Relaxed point defects in Be3BN3 (P63mc)

Each is one defect in a periodic cell, named by the atoms that it adds and removes. Nearby atoms may have rearranged, and its site needn't be the most stable one. Unless it was free, the lattice is the bulk crystal's, which may come from another functional.

One B vacancy (B23Be72N72, net moment 3 μB), relaxed in r2SCAN:
167
Lattice="-8.2363 -4.7552 0 8.2363 -4.7552 0 0 0 13.9838" pbc="T T T"
N 0 -7.925 0.002
N -1.373 -0.793 0.002
N 1.373 -0.793 0.002
Be -2.756 -6.325 0.738
Be 2.756 -6.325 0.738
Be -6.866 -3.964 0.737
Be -4.1 -3.961 0.738
Be -1.381 -3.979 0.738
Be 1.381 -3.979 0.738
Be 4.1 -3.961 0.738
Be 6.866 -3.964 0.737
Be 0 -1.582 0.737
Be 0 -6.342 0.806
Be -2.744 -1.584 0.806
Be 2.744 -1.584 0.806
N -2.777 -6.317 2.435
N 2.777 -6.317 2.435
N -1.377 -4.001 2.435
N 1.377 -4.001 2.435
N -4.083 -3.947 2.435
N 4.083 -3.947 2.435
N -6.585 -3.802 2.383
N 6.585 -3.802 2.383
N 0 -1.907 2.383
N 0 -6.332 2.483
N -2.753 -1.589 2.483
N 2.753 -1.589 2.483
B -1.455 -7.089 2.947
B 1.455 -7.089 2.947
B -5.412 -4.706 2.947
B 0 -4.744 2.946
B 5.412 -4.706 2.947
B -1.37 -2.471 2.947
B 1.37 -2.471 2.947
B -4.128 -2.383 2.946
B 4.128 -2.383 2.946
B -2.745 -4.755 2.954
B 2.745 -4.755 2.954
Be -6.896 -3.981 4.334
Be 6.896 -3.981 4.334
Be 0 -1.548 4.334
Be 0 -6.352 4.356
Be -2.735 -1.579 4.356
Be 2.735 -1.579 4.356
N -1.384 -7.135 4.516
N 1.384 -7.135 4.516
N -2.745 -4.755 4.534
N 0 -4.759 4.532
N 2.745 -4.755 4.534
N -5.487 -4.744 4.516
N 5.487 -4.744 4.516
N -4.115 -2.376 4.532
N -1.366 -2.387 4.516
N 1.366 -2.387 4.516
N 4.115 -2.376 4.532
N 0 0 4.527
Be -2.751 -6.341 4.711
Be 2.751 -6.341 4.711
Be -4.116 -3.957 4.711
Be -1.369 -3.967 4.711
Be 1.369 -3.967 4.711
Be 4.116 -3.957 4.711
Be -1.328 -7.177 6.209
Be 1.328 -7.177 6.209
Be -5.552 -4.772 6.209
Be 0 -4.813 6.232
Be 5.552 -4.772 6.209
Be -4.068 -2.349 6.232
Be -1.357 -2.316 6.209
Be 1.357 -2.316 6.209
Be 4.068 -2.349 6.232
Be 0 0 6.22
Be -2.745 -4.755 6.253
Be 2.745 -4.755 6.253
N -2.749 -6.341 6.914
N 2.749 -6.341 6.914
N -4.117 -3.959 6.914
N -1.37 -3.966 6.914
N 1.37 -3.966 6.914
N 4.117 -3.959 6.914
N 0 -6.357 6.99
N -6.869 -3.966 6.987
N 6.869 -3.966 6.987
N -2.731 -1.577 6.99
N 0 -1.579 6.987
N 2.731 -1.577 6.99
Be -1.369 -5.573 7.75
Be 1.369 -5.573 7.75
Be -4.142 -5.538 7.75
Be 4.142 -5.538 7.75
Be -5.495 -3.173 7.721
Be -2.725 -3.155 7.75
Be 0 -3.165 7.721
Be 2.725 -3.155 7.75
Be 5.495 -3.173 7.721
Be 0 -7.941 7.779
Be -1.359 -0.785 7.779
Be 1.359 -0.785 7.779
N -4.111 -5.54 9.446
N -1.383 -5.546 9.446
N 1.383 -5.546 9.446
N 4.111 -5.54 9.446
N -5.486 -3.168 9.411
N -2.742 -3.18 9.446
N 0 -3.175 9.411
N 2.742 -3.18 9.446
N 5.486 -3.168 9.411
N 0 -7.936 9.47
N -1.363 -0.787 9.47
N 1.363 -0.787 9.47
B -1.415 -7.154 9.935
B 1.415 -7.154 9.935
B -2.745 -4.755 9.908
B 2.745 -4.755 9.908
B -5.488 -4.708 9.935
B 0 -4.713 9.928
B 5.488 -4.708 9.935
B -4.154 -2.399 9.928
B -1.333 -2.403 9.935
B 1.333 -2.403 9.935
B 4.154 -2.399 9.928
B 0 0 9.927
Be 0 -7.923 11.386
Be -4.12 -5.547 11.402
Be -1.372 -5.55 11.402
Be 1.372 -5.55 11.402
Be 4.12 -5.547 11.402
Be -2.744 -3.169 11.402
Be 2.744 -3.169 11.402
Be -1.375 -0.794 11.386
Be 1.375 -0.794 11.386
N -1.384 -7.138 11.509
N 1.384 -7.138 11.509
N -2.745 -4.755 11.504
N 2.745 -4.755 11.504
N -5.49 -4.743 11.509
N 0 -4.747 11.502
N 5.49 -4.743 11.509
N -4.125 -2.382 11.502
N -1.362 -2.384 11.509
N 1.362 -2.384 11.509
N 4.125 -2.382 11.502
N 0 0 11.523
Be -5.488 -3.169 11.822
Be 0 -3.173 11.822
Be 5.488 -3.169 11.822
Be -1.322 -7.103 13.216
Be 1.322 -7.103 13.216
Be -5.49 -4.814 13.216
Be -2.745 -4.755 13.19
Be 0 -4.823 13.209
Be 2.745 -4.755 13.19
Be 5.49 -4.814 13.216
Be -4.06 -2.344 13.209
Be -1.424 -2.349 13.216
Be 1.424 -2.349 13.216
Be 4.06 -2.344 13.209
Be 0 0 13.202
N -5.484 -3.166 13.833
N 0 -3.178 13.833
N 5.484 -3.166 13.833
N -1.371 -5.553 13.96
N 1.371 -5.553 13.96
N -4.124 -5.547 13.96
N 4.124 -5.547 13.96
N -2.742 -3.166 13.96
N 2.742 -3.166 13.96
